Triclinic CdInGaTe2S2 from first principles

CdInGaTe2S2 was derived from ZnInGaTe4 (I-4; itself a constructed crystal) by replacing 50% of the Te by S in an ordered pattern, then replacing Zn by Cd.

Method
The geometry is from r2SCAN (our DFT code, 500 eV cutoff). Single-point runs followed with the hybrid HSE06 (our DFT code). Values from PBEsol (our DFT code) follow a separate relaxation.

Computing times, on virtual CPUs of a shared Intel Xeon server
Method | k-points | One run
r2SCAN (our DFT code) | 5×5×6 | 4 min on 2 CPUs
PBEsol (our DFT code) | 5×5×6 | 4.2 min on 1 CPU
rSCAN (GPAW) | 5×5×6 | not given
TASK (GPAW) | 5×5×6 | not given
HSE06 (our DFT code) | 3×3×4 | 3.8 min on 1 CPU
PBE0 (our DFT code) | 3×3×4 | 4.5 min on 1 CPU
One run is the wall time to compute the 7-atom cell from scratch, at fixed geometry with those k-points, plus any analysis of its bands, orbitals and charges, which differs between methods.

Spin-orbit coupling is left out of the properties listed below, though the crystal holds Te. The formation energy's elemental references include the S8 molecule.

Structure
The crystal is triclinic, P1 (No. 1), with a = 5.780 Å, b = 6.016 Å, c = 7.058 Å, α = 112.8°, β = 112.9°, γ = 90.5°. Its sites are Cd (0.005, 0.984, 0.010); Ga (0.498, 0.520, 0.994); In (0.278, 0.745, 0.501); Te (0.103, 0.156, 0.723), (0.840, 0.378, 0.275); S (0.627, 0.617, 0.762), (0.398, 0.850, 0.236).

Properties
Property | r2SCAN | HSE06 | PBEsol
Band gap (eV) | 1.52 | 1.90 | 0.99
Formation energy (eV/atom) | −0.639 | n/a | −0.474
Volume per atom (Å³) | 29.23 | n/a | 28.06
Mean static permittivity | 10.6 | n/a | n/a
Bulk modulus (GPa) | n/a | n/a | 32
Harmonic-mean electron mass (m_e) | 0.170 | n/a | 0.127

In r2SCAN the gap is direct; the valence edge is mainly Te p and S p. PBE0 typically makes a semiconductor's gap 0.5 eV too wide. The hybrid PBE0 in our DFT code disagrees on the band gap, giving 2.54 eV.

Stability
At 0 K, r2SCAN finds no imaginary vibration at the zone centre.